Relaxed surfaces of LiVMoS4 (Pmma)

Miller indices refer to the conventional cell with roughly a = 13.2 Å, b = 3.2 Å, c = 5.6 Å. A slab's termination, or an adsorbate's site, needn't be the most stable one. Unless it was free, the lattice is the bulk crystal's, which may come from another functional.

A (100) slab (4 Li, 4 Mo, 16 S and 4 V atoms), relaxed in r2SCAN:
28
Lattice="6.4154 0 0 3.2075 5.556 0 0 0 27.6579" pbc="T T F"
Li 9.617 5.553 7.668
S 3.183 1.838 9.029
S 7.978 4.606 9.042
S 6.328 1.824 9.077
S 4.743 4.568 9.077
V 4.726 2.729 10.554
Mo 7.99 2.746 10.56
Mo 6.373 5.547 10.56
V 9.553 5.516 10.559
S 6.334 1.805 12.041
S 4.73 4.583 12.041
S 3.179 1.836 12.085
S 7.991 4.614 12.072
Li 4.824 2.786 13.836
Li 9.61 5.549 13.822
S 1.632 0.942 15.573
S 4.893 0.973 15.617
S 6.443 3.72 15.586
S 3.289 3.751 15.617
V 0.085 0.049 17.104
Mo 3.237 0.032 17.098
Mo 1.646 2.787 17.098
V 4.881 2.818 17.099
S 1.629 0.94 18.629
S 4.899 0.954 18.581
S 6.456 3.728 18.616
S 3.275 3.766 18.581
Li 4.817 2.781 19.99

A (211) slab (8 Li, 8 Mo, 32 S and 8 V atoms), relaxed in r2SCAN with the first 22 atoms held:
56
Lattice="6.4154 0 0 -3.2075 14.2091 0 0 0 24.7958" pbc="T T F"
S -1.691 8.601 10.994
S 1.568 8.626 11.037
Mo -0.039 6.864 11.292
V 3.121 6.874 11.267
Mo 1.642 13.951 11.334
V -1.518 13.94 11.359
S 0.035 12.189 11.589
S 3.294 12.214 11.632
S -0.035 4.738 12.404
S 3.121 4.786 12.392
Li 1.604 2.76 12.591
Li 3.207 9.864 12.591
S 0.086 0.733 12.791
S 3.242 0.781 12.779
S -0.035 7.54 13.594
S 3.121 7.514 13.551
V 1.517 5.788 13.824
Mo 4.772 5.777 13.849
Mo 0.039 12.865 13.89
V 3.294 12.854 13.916
S -1.569 11.102 14.146
S 1.69 11.128 14.189
S 0.068 1.86 7.011
S 3.163 6.998 7.266
Li 4.16 4.811 7.401
S 3.323 2.579 7.524
S -0.111 9.181 7.787
Li 1.345 11.1 7.999
S 3.183 9.765 8.495
V -1.784 7.99 8.761
Mo 1.597 7.962 8.786
Mo -0.057 0.926 8.898
S 1.606 13.351 8.923
V 3.435 1.017 8.987
S -1.485 13.485 8.962
S 1.553 5.833 9.822
S 4.741 5.877 9.784
Li 3.153 3.821 9.923
Li -1.746 11.122 9.901
S 1.668 1.9 10.297
S 4.898 2.004 10.411
S 4.778 3.592 14.793
Li 0.03 1.638 15.078
S 1.532 3.677 15.14
S -1.582 13.941 15.383
S 1.715 13.957 15.39
Li 2.033 8.707 15.537
S 4.78 6.671 16.061
V -0.308 4.818 16.219
Mo 3.434 4.769 16.301
S 1.547 6.362 16.252
Mo -1.656 11.827 16.294
V 1.794 11.908 16.263
S 3.174 10.38 17.159
S 0.098 11.981 17.765
S 4.849 4.019 17.958

A (101) slab (8 Li, 8 Mo, 32 S and 8 V atoms), relaxed in r2SCAN:
56
Lattice="6.4156 0 0 0 14.2091 0 0 0 24.9298" pbc="T T F"
S 0.075 4.929 7.117
S 1.602 0.282 7.369
S 4.817 12.747 7.588
Li 0.804 2.548 7.763
S 1.618 11.655 8.469
Mo 5.052 6.111 8.638
Mo 1.451 6.122 8.652
S 3.252 7.773 8.654
S 0.032 7.987 8.837
V 0.128 13.431 8.81
V 3.104 13.45 8.828
S 0.008 1.296 9.809
S 3.219 1.304 9.808
Li 3.113 10.274 9.8
S 3.251 5.119 9.908
Li 0.161 10.407 9.968
S 0.036 5.115 10.223
V 3.245 7.274 11.026
S 0.005 12.688 11.005
S 3.23 12.676 11.006
V 0.02 7.299 11.09
Mo 1.621 0.257 11.298
Mo 4.824 0.255 11.257
S 1.645 8.997 11.326
S 4.822 9.033 11.28
Li 3.235 4.328 12.259
S 1.609 2.374 12.427
S 4.856 2.371 12.422
S 1.648 6.319 12.508
S 4.817 6.315 12.503
Li 0.027 4.361 12.671
Mo 4.828 8.432 13.632
S 1.614 13.865 13.65
S 4.852 13.901 13.604
Mo 1.616 8.435 13.673
V 3.228 1.39 13.839
V 0.037 1.415 13.903
S 0.022 10.222 13.924
S 3.213 10.21 13.925
S 3.244 3.574 14.706
S 0.043 3.57 15.022
Li 3.369 12.491 14.962
S 0.012 7.385 15.121
S 3.216 7.393 15.12
Li 6.321 12.625 15.13
S 3.239 0.702 16.093
V 6.311 9.448 16.102
V 3.335 9.467 16.12
S 0.044 0.916 16.276
Mo 1.844 2.579 16.292
Mo 4.659 2.568 16.278
S 4.826 11.244 16.461
Li 4.012 6.142 17.167
S 1.609 10.152 17.342
S 4.81 8.408 17.561
S 3.283 3.76 17.813

A (011) slab (8 Li, 8 Mo, 32 S and 8 V atoms), relaxed in r2SCAN with the first 24 atoms held:
56
Lattice="6.4154 0 0 0 13.0779 0 0 0 25.692" pbc="T T F"
S 3.121 8.326 10.894
S 6.38 8.286 10.924
S 3.121 11.29 10.894
S 6.38 11.331 10.924
V 1.517 9.808 11.82
Mo 4.772 9.808 11.848
Li 1.604 0 11.87
V 1.69 3.269 11.92
Mo 4.85 3.269 11.892
Li 1.604 6.539 11.87
S 3.242 1.747 12.816
S 0.086 1.788 12.846
S 0.086 4.751 12.846
S 3.242 4.792 12.816
S 1.517 8.326 13.672
S 4.776 8.286 13.702
S 1.517 11.29 13.672
S 4.776 11.331 13.702
Li 0 0 14.648
Li 0 6.539 14.648
Mo 3.169 9.808 14.626
V 6.329 9.808 14.598
V 0.086 3.269 14.698
Mo 3.246 3.269 14.67
S 4.771 3.269 7.423
S 1.553 8.318 8.108
S 4.721 8.314 8.12
S 1.552 11.299 8.107
S 4.721 11.304 8.121
Li 3.123 6.751 8.975
V 3.129 9.808 9.013
Li 3.122 12.864 8.974
Mo 6.351 9.808 9.066
Mo 6.191 3.269 9.234
V 3.519 3.269 9.335
S 1.679 1.817 9.9
S 1.679 4.722 9.901
S 4.854 1.606 10.184
S 4.854 4.933 10.184
S 1.654 1.741 15.611
S 4.89 1.768 15.622
S 1.654 4.79 15.617
S 4.885 4.755 15.639
S 3.137 8.043 16.473
S 3.135 11.574 16.469
S 6.302 8.32 16.624
S 6.299 11.3 16.626
V 4.442 9.809 16.961
Mo 1.766 9.809 17.086
Li 5.019 0.129 17.396
V 5.047 3.246 17.441
Mo 1.626 3.257 17.413
Li 5.09 6.409 17.395
S 0.085 1.725 18.367
S 0.071 4.764 18.407
S 3.359 2.999 18.879

A (011) slab (8 Li, 8 Mo, 32 S and 8 V atoms), relaxed in r2SCAN with the first 24 atoms held:
56
Lattice="6.4154 0 0 0 13.0779 0 0 0 25.692" pbc="T T F"
S 3.121 8.326 10.894
S 6.38 8.286 10.924
S 3.121 11.29 10.894
S 6.38 11.331 10.924
V 1.517 9.808 11.82
Mo 4.772 9.808 11.848
Li 1.604 0 11.87
V 1.69 3.269 11.92
Mo 4.85 3.269 11.892
Li 1.604 6.539 11.87
S 3.242 1.747 12.816
S 0.086 1.788 12.846
S 0.086 4.751 12.846
S 3.242 4.792 12.816
S 1.517 8.326 13.672
S 4.776 8.286 13.702
S 1.517 11.29 13.672
S 4.776 11.331 13.702
Li 0 0 14.648
Li 0 6.539 14.648
Mo 3.169 9.808 14.626
V 6.329 9.808 14.598
V 0.086 3.269 14.698
Mo 3.246 3.269 14.67
S 4.771 3.269 7.424
S 1.553 8.319 8.107
S 4.721 8.315 8.119
S 1.553 11.297 8.107
S 4.721 11.302 8.119
Li 3.123 6.748 8.978
V 3.131 9.808 9.01
Li 3.123 12.869 8.978
Mo 6.35 9.808 9.064
Mo 6.19 3.269 9.236
V 3.519 3.269 9.335
S 1.679 1.817 9.899
S 1.679 4.722 9.899
S 4.853 1.604 10.182
S 4.853 4.935 10.182
S 1.654 1.744 15.614
S 4.888 1.776 15.63
S 1.654 4.793 15.615
S 4.887 4.761 15.633
S 3.146 8.046 16.456
S 3.146 11.571 16.454
S 6.313 8.32 16.624
S 6.313 11.296 16.622
V 4.449 9.809 16.974
Mo 1.783 9.809 17.098
Li 5.056 0.118 17.388
Mo 1.619 3.267 17.414
V 5.053 3.266 17.441
Li 5.062 6.419 17.392
S 0.078 1.739 18.384
S 0.077 4.792 18.388
S 3.358 3.253 18.896

A (312) slab (12 Li, 12 Mo, 48 S and 12 V atoms), relaxed in r2SCAN with the first 32 atoms held:
84
Lattice="8.4869 0 0 -1.2121 14.5161 0 0 0 25.6815" pbc="T T F"
S 1.239 12.735 10.824
S -0.027 5.352 11.084
V 3.572 7.047 11.074
S 7.946 1.362 11.222
Mo 3.06 14.257 11.172
S 5.39 8.534 11.401
Li 1.212 3.157 11.615
S 4.309 12.296 11.828
S 2.965 4.952 12.007
S 2.451 0.962 12.145
Mo 6.639 6.573 12.057
V 6.127 13.784 12.155
S -0.027 8.095 12.405
Li 3.637 9.959 12.561
S 7.301 11.824 12.716
S 6.035 4.441 12.976
V 1.147 6.135 12.966
S 5.521 0.451 13.114
Mo 0.635 13.346 13.064
S 2.965 7.622 13.293
Li 7.274 2.246 13.506
S 1.884 11.385 13.72
S 0.54 4.041 13.899
Mo 4.214 5.662 13.949
S 0.026 0.051 14.037
V 3.702 12.872 14.047
S 6.035 7.183 14.297
Li 1.212 9.048 14.452
S 4.876 10.913 14.608
S 3.61 3.529 14.868
V 7.209 5.224 14.858
Mo 6.697 12.435 14.956
S 2.089 9.344 6.352
S 3.154 2.143 6.57
S 4.77 7.226 7.314
Mo 1.135 1.509 7.471
V 0.465 8.707 7.628
S 7.388 2.156 7.684
Li 6.038 5.265 7.769
S 7.882 6.774 8.092
S 0.641 13.945 8.088
Mo 2.829 8.342 8.376
V 3.541 1 8.538
S 4.743 9.937 8.603
S 3.7 13.69 8.855
V 5.962 7.998 9.136
S 2.372 6.204 9.181
Mo 6.708 0.686 9.318
S -0.602 9.541 9.425
S 1.86 2.338 9.454
Li 3.091 11.379 9.65
Li 3.66 4.116 9.867
S 6.701 13.242 9.908
S 5.411 5.892 10.089
V 1.265 0.181 10.24
S 4.884 1.913 10.222
Mo 0.573 7.475 10.177
Li 6.086 10.87 10.505
S 2.359 9.036 10.559
S 1.857 14.03 15.022
Li 4.802 1.322 15.249
S 0.561 6.69 15.173
S -0.586 10.359 15.544
S 6.63 3.083 15.648
Li 4.251 8.538 15.555
Mo 1.763 4.727 15.876
V 1.225 11.927 15.93
S 4.887 13.675 15.953
S 3.628 6.2 16.289
S 2.443 9.913 16.463
V 5.058 4.363 16.667
Mo 4.169 11.561 16.768
S 1.063 2.676 16.906
S 6.608 6.006 16.957
S -0.62 13.053 17.019
Li 2.086 0.415 17.151
Mo 7.626 3.998 17.546
Li 0.853 7.952 17.646
V 7.31 10.934 17.616
S 2.441 12.681 17.799
S 0.974 5.464 18.074
S 5.31 10.167 18.178
S 5.679 3.413 18.67
S 0.132 10.055 18.937

A (310) slab (16 Li, 16 Mo, 64 S and 16 V atoms), relaxed in r2SCAN:
112
Lattice="11.1116 0 0 0 16.237 0 0 0 24.9147" pbc="T T F"
S 3.501 7.89 6.94
S 5.838 0.84 7.47
S 0.708 5.459 7.512
S 9.077 8.784 7.497
Mo 8.003 0.042 7.737
S 10.247 0.687 7.727
S 6.582 5.668 7.659
V 10.826 7.444 7.706
S 7.57 14.032 7.727
S 1.929 14.209 7.725
Li 5.716 3.44 7.902
Li 10.978 3.127 8.074
Mo 2.459 6.827 8.442
Mo 8.348 6.875 8.697
S 3.653 4.751 8.837
V 0.286 15.233 8.805
V 5.897 15.195 8.904
S 9.218 4.673 8.991
S 4.781 13.13 8.972
S 10.346 13.123 8.991
Li 9.507 10.757 9.09
Li 5.604 10.625 9.24
S 0.822 8.201 9.449
S 6.39 8.195 9.351
S 1.953 0.281 9.66
V 5.472 6.001 9.753
V 10.979 5.926 9.894
Mo 2.873 14.283 9.913
S 7.57 0.23 9.96
Mo 8.422 14.25 9.977
S 1.945 12.082 10.229
S 0.792 3.789 10.304
S 6.351 3.828 10.26
S 7.49 12.034 10.253
S 3.627 7.223 10.544
Li 5.473 1.509 10.608
Li 0.121 1.39 10.721
S 9.19 7.173 10.835
S 4.735 15.423 10.896
S 10.342 15.382 10.924
Mo 2.701 5.03 11.095
Mo 8.271 4.989 11.18
V 0.138 13.218 11.2
V 5.651 13.231 11.206
S 3.632 2.879 11.533
S 4.763 11.072 11.521
S 10.325 11.054 11.494
S 9.204 2.822 11.638
Li 5.688 8.659 11.635
Li 0.077 8.689 11.758
S 6.337 6.226 11.932
S 0.822 6.222 12.016
S 1.939 14.421 12.131
S 7.479 14.356 12.185
V 5.43 4.108 12.428
Mo 2.873 12.246 12.44
V 10.986 4.087 12.487
Mo 8.429 12.186 12.475
S 1.923 10.077 12.73
S 7.495 10.012 12.783
S 6.378 1.973 12.899
S 0.782 1.969 12.983
Li 5.633 15.744 13.157
S 3.648 5.374 13.277
Li 0.132 15.774 13.28
S 9.188 5.316 13.382
S 4.769 13.378 13.421
S 10.319 13.36 13.394
Mo 2.715 3.206 13.735
V 0.095 11.201 13.709
V 5.694 11.214 13.715
Mo 8.256 3.165 13.819
S 10.291 9.01 14.019
S 4.786 9.051 13.99
S 3.634 1.022 14.079
Li 5.677 6.805 14.194
Li 11.029 6.686 14.307
S 9.183 0.972 14.37
S 6.348 4.406 14.611
S 0.795 4.367 14.654
S 1.934 12.398 14.662
S 7.501 12.35 14.686
Mo 2.866 10.182 14.938
V 5.423 2.27 15.021
S 2.014 7.965 14.954
Mo 8.429 10.15 15.001
V 11.028 2.194 15.162
S 7.509 7.914 15.255
S 6.378 16.231 15.466
S 0.834 0 15.564
Li 0.048 13.807 15.675
Li 3.951 13.675 15.825
S 3.662 3.522 15.923
S 4.79 11.309 15.923
S 10.336 11.302 15.943
V 0.341 9.237 16.011
S 9.209 3.444 16.078
V 5.842 9.199 16.11
Mo 2.792 1.321 16.217
Mo 8.015 1.368 16.473
Li 5.422 5.068 16.841
Li 0.161 4.755 17.012
V 5.27 0.751 17.209
S 4.691 7.508 17.187
Mo 2.447 8.153 17.178
S 7.485 10.223 17.19
S 2.014 10.401 17.187
S 1.026 2.527 17.256
S 6.264 2.736 17.403
S 0.282 7.355 17.444
S 3.521 15.649 17.418
S 9.056 0.305 17.975

A (211) slab (8 Li, 8 Mo, 32 S and 8 V atoms), relaxed in r2SCAN with the first 24 atoms held:
56
Lattice="6.4154 0 0 -3.2075 14.2091 0 0 0 24.047" pbc="T T F"
Li 3.207 3.846 10.046
Li -1.604 10.95 10.046
S 1.69 1.819 10.245
S 4.846 1.868 10.234
S -1.691 8.601 11.006
S 1.568 8.626 11.049
Mo -0.039 6.864 11.304
V 3.121 6.874 11.279
Mo 1.642 13.951 11.345
V -1.518 13.94 11.37
S 0.035 12.189 11.6
S 3.294 12.214 11.643
S -0.035 4.738 12.415
S 3.121 4.786 12.404
Li 1.604 2.76 12.603
Li 3.207 9.864 12.603
S 0.086 0.733 12.802
S 3.242 0.781 12.791
S -0.035 7.54 13.606
S 3.121 7.514 13.563
V 1.517 5.788 13.835
Mo 4.772 5.777 13.861
Mo 0.039 12.865 13.902
V 3.294 12.854 13.927
S -0.018 1.824 6.958
S 3.285 1.873 7.147
S 3.175 6.941 7.291
S -0.073 7.008 7.278
Li 4.835 5.188 7.397
Li 0.058 11.92 7.685
S -0.088 9.738 8.479
S 3.179 9.725 8.461
V -1.681 7.998 8.694
Mo 1.569 7.977 8.736
Mo -0.039 0.825 8.823
V 3.402 0.795 8.897
S 1.674 13.207 8.963
S -1.519 13.337 8.971
S 1.568 5.846 9.836
S 4.724 5.889 9.825
S -1.544 11.046 14.123
S 1.646 11.055 14.173
Li -0.103 1.629 15.035
S 1.588 3.516 15.048
S 4.836 3.656 15.07
S -1.59 13.926 15.396
S 1.707 13.919 15.406
Li 2.134 8.839 15.465
V 0.139 4.986 15.991
Mo 3.107 4.905 16.141
S 4.818 6.565 16.172
V 1.789 11.86 16.245
Mo -1.65 11.793 16.271
S 1.594 6.653 16.409
S 3.184 10.373 17.182
S 0.098 11.951 17.75

A (112) slab (20 Li, 20 Mo, 80 S and 20 V atoms), relaxed in r2SCAN:
140
Lattice="13.4655 0 0 -3.0567 16.6963 0 0 0 24.9469" pbc="T T F"
S 9.66 2.576 6.556
S 8.12 10.902 6.592
S 0.566 15.339 6.84
S 2.212 7 6.873
Li 13.405 0.01 7.663
S 1.354 1.886 7.969
Mo 9.138 4.186 7.976
S -0.114 10.259 8.042
Mo 7.587 12.555 7.967
S 6.803 8.18 8.174
S 5.321 16.551 8.175
V 3.11 0.341 8.281
V 1.615 8.701 8.288
S 4.247 2.384 8.407
S 2.772 10.73 8.406
Li 6.309 1.041 8.473
Li 4.762 9.353 8.486
S 11.316 0.39 8.587
S 9.733 8.68 8.574
V 9.452 1.947 8.826
V 7.912 10.234 8.812
S 7.228 4.995 9.036
Mo 1.929 6.169 8.995
S 5.697 13.365 9.042
Mo 0.411 14.495 8.985
S -0.027 7.422 9.24
Li 11.304 10.274 9.304
S -1.554 15.711 9.262
Li 12.775 2.162 9.394
S 10.261 5.552 9.49
S 8.74 13.895 9.466
Mo 8.327 7.168 9.684
Mo 6.811 15.526 9.687
S 3.192 7.951 9.782
S 1.658 16.303 9.756
V 2.401 2.766 9.961
S 0.602 4.375 10.009
V 0.878 11.103 9.965
S -0.907 12.712 10.014
S 7.648 2.112 10.246
Li 5.522 3.473 10.209
S 6.118 10.459 10.236
Li 4.001 11.794 10.215
S 3.414 4.889 10.461
S 1.9 13.235 10.453
S 10.618 2.661 10.684
S 9.093 10.977 10.654
V 7.229 12.493 10.749
V 8.746 4.148 10.763
S 0.915 1.419 11.149
Mo 1.239 8.225 11.098
Mo -0.292 16.567 11.085
S -0.606 9.772 11.172
Li 11.94 4.725 11.327
S 6.52 7.349 11.262
S 5.017 15.705 11.269
Li 10.441 12.991 11.35
S 3.852 1.966 11.597
S 2.342 10.312 11.606
S 9.467 7.883 11.692
S 7.954 16.233 11.695
Mo 9.162 1.062 11.843
Mo 7.618 9.401 11.829
V 1.622 5.158 12.102
V 0.116 13.499 12.101
S 6.94 4.455 12.228
S 5.424 12.807 12.213
S -0.193 6.655 12.276
S -1.704 14.984 12.271
Li 4.817 5.82 12.472
Li 3.299 14.155 12.475
S 9.82 4.99 12.676
S 2.692 7.168 12.734
S 8.31 13.32 12.671
S 1.176 15.52 12.719
V 8 6.476 12.846
V 6.494 14.817 12.845
Mo 2.011 2.217 13.104
Mo 0.499 10.574 13.118
S 7.321 1.313 13.35
S 0.162 3.742 13.252
S 5.775 9.662 13.34
S -1.351 12.092 13.255
Li 11.141 6.984 13.597
Li 9.642 15.25 13.62
S 3.1 4.27 13.678
S 1.596 12.626 13.685
S 10.258 1.86 13.798
S 8.722 10.203 13.775
Mo 6.877 11.75 13.848
Mo 8.408 3.408 13.862
V 0.887 7.482 14.198
V -0.63 15.827 14.183
S 0.555 0.618 14.263
S -0.977 8.998 14.293
S 6.216 6.739 14.494
S 4.702 15.086 14.486
S 3.525 1.166 14.701
Li 4.115 8.18 14.732
S 1.999 9.516 14.711
Li 2.594 16.502 14.738
S 9.023 7.262 14.933
S 7.514 15.6 14.938
V 8.772 0.512 14.986
V 7.238 8.871 14.981
S 6.458 3.672 15.191
S 4.925 12.024 15.165
Mo 1.305 4.449 15.26
Mo -0.21 12.807 15.263
S -0.624 6.079 15.481
S -2.145 14.423 15.457
Li 11.864 1.116 15.553
Li 10.278 9.701 15.643
S 9.671 4.264 15.685
S 8.143 12.553 15.707
S 2.42 6.61 15.905
S 0.888 14.979 15.911
Mo 7.705 5.48 15.962
Mo 6.187 13.806 15.952
V 1.721 1.331 16.121
V 0.204 9.741 16.135
S -0.143 2.888 16.36
S -1.617 11.295 16.373
S 6.926 0.895 16.54
Li 4.864 2.237 16.474
S 5.344 9.245 16.54
Li 3.354 10.621 16.461
V 8.063 2.937 16.666
V 6.502 11.274 16.659
S 2.795 3.423 16.772
S 1.313 11.795 16.773
S 8.231 9.715 16.905
S 9.819 1.393 16.978
Mo 0.529 7.42 16.979
Mo -1.021 15.789 16.971
Li 11.233 3.269 17.284
S 7.55 4.636 18.106
S 5.904 12.974 18.074
S 1.513 0.703 18.391
S -0.004 9.072 18.355

A (213) slab (14 Li, 14 Mo, 56 S and 14 V atoms), relaxed in r2SCAN:
98
Lattice="11.112 0 0 -5.5559 13.4655 0 0 0 25.5589" pbc="T T F"
S 5.23 2.346 6.897
S 2.142 9.38 6.861
S -3.628 8.959 6.96
S 1.073 2.631 7.349
Mo 0.22 8.635 7.736
V 3.185 1.992 7.756
S -0.939 6.753 8.286
S 4.429 7.026 8.326
Li 3.017 5.21 8.404
Li 5.435 11.926 8.41
S 9.367 0.239 8.535
S 3.639 0.025 8.706
Mo -2.624 8.41 8.744
V 2.646 8.406 8.857
Mo 5.378 1.609 9.103
V -0.021 1.695 9.112
S 4.47 9.926 9.12
S -0.912 10.003 9.184
S 9.293 3.1 9.275
S 3.701 3.218 9.555
Li -0.108 4.741 9.728
Li 2.946 11.674 9.753
S 7.356 6.586 9.851
S 1.728 6.553 9.97
S -4.623 13.297 10.136
S 0.993 13.276 10.176
Mo 5.468 8.05 10.283
V -0.052 8.059 10.385
V 8.399 1.26 10.514
Mo 2.81 1.265 10.585
S -3.738 9.512 10.588
S 1.806 9.5 10.728
S 6.542 2.674 10.9
S 0.94 2.771 10.919
Li 8.325 4.466 11.071
Li 0.023 11.217 11.297
S -0.993 6.219 11.505
S 4.613 6.167 11.508
S 3.72 12.897 11.711
V -2.82 7.662 11.804
S -1.791 12.889 11.847
Mo 2.755 7.618 11.911
Mo 0.028 0.885 12.091
V 5.633 0.848 12.173
S -0.993 9.099 12.264
S 4.605 9.108 12.251
S 9.262 2.357 12.42
S 3.772 2.269 12.577
Li 5.556 4.058 12.779
Li -2.778 10.791 12.779
S 7.34 5.847 12.982
S 1.849 5.76 13.139
S -4.564 12.483 13.294
S 0.95 12.474 13.308
V 5.478 7.269 13.386
Mo -0.028 7.232 13.468
Mo 8.356 0.499 13.648
S 7.346 8.693 13.712
V 2.819 0.454 13.755
S 1.835 8.685 13.848
S 0.993 1.898 14.054
S 6.498 1.95 14.051
Li 5.532 10.365 14.262
Li 2.786 3.65 14.488
S -0.941 5.345 14.64
S 4.57 5.443 14.659
S 3.75 12.082 14.831
Mo -2.811 6.851 14.974
V 2.712 6.856 15.045
S -1.818 12.07 14.971
V 0.051 0.058 15.174
Mo 5.644 0.067 15.276
S -0.934 8.286 15.423
S 4.563 8.306 15.383
S 9.383 1.563 15.589
S 3.755 1.53 15.708
Li 0.108 3.376 15.831
Li 2.609 9.908 15.806
S 7.41 4.899 16.004
S 1.819 5.017 16.284
V 0.02 6.422 16.447
S -4.645 11.579 16.375
S 1.086 11.656 16.439
Mo 5.733 6.507 16.456
V 2.909 13.176 16.702
Mo -2.933 13.172 16.815
S 7.472 8.092 16.853
S 1.744 7.877 17.024
Li 0.12 9.656 17.149
S 6.683 1.091 17.233
Li 8.094 2.907 17.155
S 0.939 1.364 17.273
V 7.926 6.125 17.803
Mo 5.335 12.947 17.823
S -1.074 5.485 18.21
S -1.929 12.623 18.599
S 5.881 5.77 18.662
S 3.413 12.203 18.698

A (213) slab (14 Li, 14 Mo, 56 S and 14 V atoms), relaxed in r2SCAN:
98
Lattice="11.112 0 0 -5.5559 13.4655 0 0 0 25.5589" pbc="T T F"
S 2.184 9.3 6.816
S 5.23 2.296 6.876
S -3.626 8.946 6.964
S 1.069 2.557 7.314
V 3.185 1.96 7.747
Mo 0.251 8.645 7.737
S -0.92 6.766 8.31
S 4.446 7.03 8.333
Li 3.048 5.228 8.431
Li 5.447 11.904 8.401
S 9.371 0.223 8.544
S 3.645 0.002 8.708
Mo -2.618 8.413 8.75
V 2.63 8.404 8.859
Mo 5.38 1.594 9.089
V -0.012 1.676 9.106
S 4.471 9.923 9.123
S -0.898 10.001 9.185
S 9.304 3.091 9.274
S 3.703 3.206 9.533
Li -0.117 4.76 9.736
Li 2.951 11.65 9.766
S 7.361 6.587 9.853
S 1.738 6.542 9.976
S -4.618 13.283 10.135
S 0.998 13.271 10.173
Mo 5.47 8.048 10.289
V -0.052 8.042 10.389
V 8.411 1.253 10.517
Mo 2.814 1.257 10.575
S -3.735 9.515 10.589
S 1.802 9.494 10.729
S 6.542 2.667 10.888
S 0.944 2.765 10.903
Li 8.325 4.474 11.061
Li 0.022 11.203 11.291
S -0.996 6.211 11.518
S 4.617 6.164 11.512
S 3.722 12.892 11.712
V -2.821 7.661 11.809
S -1.788 12.886 11.847
Mo 2.758 7.616 11.917
Mo 0.029 0.883 12.083
V 5.634 0.844 12.172
S -0.992 9.094 12.264
S 4.605 9.112 12.254
S 9.264 2.358 12.416
S 3.774 2.268 12.568
Li 5.556 4.058 12.779
Li -2.778 10.791 12.779
S 7.338 5.849 12.991
S 1.847 5.759 13.143
S -4.564 12.488 13.295
S 0.95 12.47 13.305
V 5.477 7.272 13.387
Mo -0.029 7.233 13.476
Mo 8.353 0.501 13.642
V 2.82 0.455 13.75
S 7.343 8.696 13.712
S 1.833 8.691 13.847
S 0.996 1.906 14.041
S 6.494 1.953 14.047
Li 5.533 10.379 14.268
Li 2.786 3.643 14.498
S -0.945 5.352 14.656
S 4.569 5.45 14.671
S 3.753 12.088 14.83
Mo -2.814 6.859 14.983
V 2.7 6.864 15.042
S -1.822 12.067 14.97
V 0.052 0.074 15.17
Mo 5.642 0.068 15.27
S -0.938 8.299 15.424
S 4.558 8.311 15.386
S 9.374 1.574 15.583
S 3.75 1.529 15.706
Li 0.116 3.357 15.823
Li 2.605 9.932 15.793
S 7.409 4.911 16.026
S 1.807 5.026 16.285
S -4.659 11.581 16.374
S 1.085 11.659 16.436
V 0.011 6.441 16.453
Mo 5.731 6.523 16.47
V 2.926 13.178 16.7
Mo -2.938 13.169 16.809
S 7.466 8.115 16.851
S 1.74 7.893 17.015
Li 8.063 2.889 17.127
S 6.665 1.086 17.226
S 0.919 1.35 17.249
Li 0.108 9.678 17.157
V 7.926 6.156 17.812
Mo 5.305 12.937 17.822
S -1.07 5.559 18.245
S -1.931 12.636 18.595
S 5.881 5.821 18.683
S 3.371 12.282 18.743

A (201) slab (6 Li, 6 Mo, 24 S and 6 V atoms), relaxed in r2SCAN:
42
Lattice="3.2078 0 0 0 17.161 0 0 0 27.1298" pbc="T T F"
S 1.604 13.071 7.41
S 0 16.837 7.733
V 0 14.603 7.912
S 1.604 5.552 8.39
S 0 9.163 8.903
Li 0 11.741 9.039
Li 0 3.928 9.406
Mo 1.604 7.463 9.487
Mo 1.604 16.474 9.535
S 1.604 1.736 9.888
S 0 14.712 10.084
S 1.604 11.168 10.982
S 0 7.042 11.147
V 0 9.446 11.318
V 0 1.266 11.597
S 1.604 16.734 11.918
S 0 3.569 11.977
S 1.604 9.007 12.992
S 0 13.113 13.167
Mo 1.604 11.356 13.437
Li 0 7.195 13.565
Li 0 15.775 13.565
Mo 1.604 3.033 13.693
S 0 1.276 13.962
S 1.604 5.383 14.138
S 0 10.82 15.153
S 1.604 14.816 15.212
V 0 13.124 15.533
V 0 4.944 15.812
S 0 7.348 15.982
S 1.604 3.222 16.148
S 0 16.838 17.045
S 1.604 12.653 17.242
Mo 1.604 6.926 17.642
Mo 1.604 15.077 17.595
Li 0 10.461 17.723
Li 0 2.648 18.091
S 0 5.227 18.227
S 1.604 8.837 18.74
V 0 16.947 19.218
S 0 14.714 19.396
S 1.604 1.318 19.72

A (211) slab (8 Li, 8 Mo, 32 S and 8 V atoms), relaxed in r2SCAN:
56
Lattice="6.4154 0 0 -3.2075 14.2091 0 0 0 24.7662" pbc="T T F"
S -0.01 14.11 7.369
S 6.373 0.03 7.49
Mo 1.695 1.67 7.561
V 4.635 1.612 7.673
S 3.201 6.926 8.349
S -0.056 7.005 8.326
S -0.056 2.934 8.6
S 3.208 3.075 8.645
Li 4.911 5.153 8.59
Li 0.065 11.928 8.646
S -0.072 9.739 9.528
S 3.19 9.714 9.484
V -1.66 7.989 9.743
Mo -0.032 0.807 9.809
V 3.382 0.798 9.819
Mo 1.581 7.969 9.782
S 1.635 13.215 10.12
S -1.519 13.31 10.144
S 1.579 5.852 10.908
S 4.742 5.897 10.913
Li -1.672 10.879 11.038
Li 3.18 3.905 11.098
S 1.687 1.79 11.253
S 4.832 1.866 11.298
S -1.682 8.595 12.05
S 1.59 8.631 12.083
V 3.138 6.886 12.341
Mo -0.025 6.873 12.377
V -1.535 13.929 12.425
Mo 1.629 13.942 12.389
S 0.013 12.183 12.683
S 3.286 12.219 12.716
S -0.021 4.739 13.468
S 3.124 4.815 13.513
Li 1.631 2.701 13.668
Li 3.276 9.936 13.728
S 0.069 0.708 13.854
S 3.232 0.753 13.858
S 3.122 7.505 14.623
S -0.032 7.599 14.646
V 1.429 5.808 14.947
Mo 4.843 5.798 14.957
Mo 0.022 12.846 14.985
V 3.264 12.825 15.023
S 1.676 11.076 15.238
S -1.587 11.1 15.283
S 1.602 3.531 16.121
Li 1.538 8.886 16.121
Li -0.1 1.452 16.176
S 4.866 3.672 16.166
S 1.66 13.81 16.44
S -1.597 13.888 16.417
V 0.176 4.994 17.093
Mo 3.116 4.935 17.205
S 4.853 6.575 17.276
S 1.613 6.705 17.397
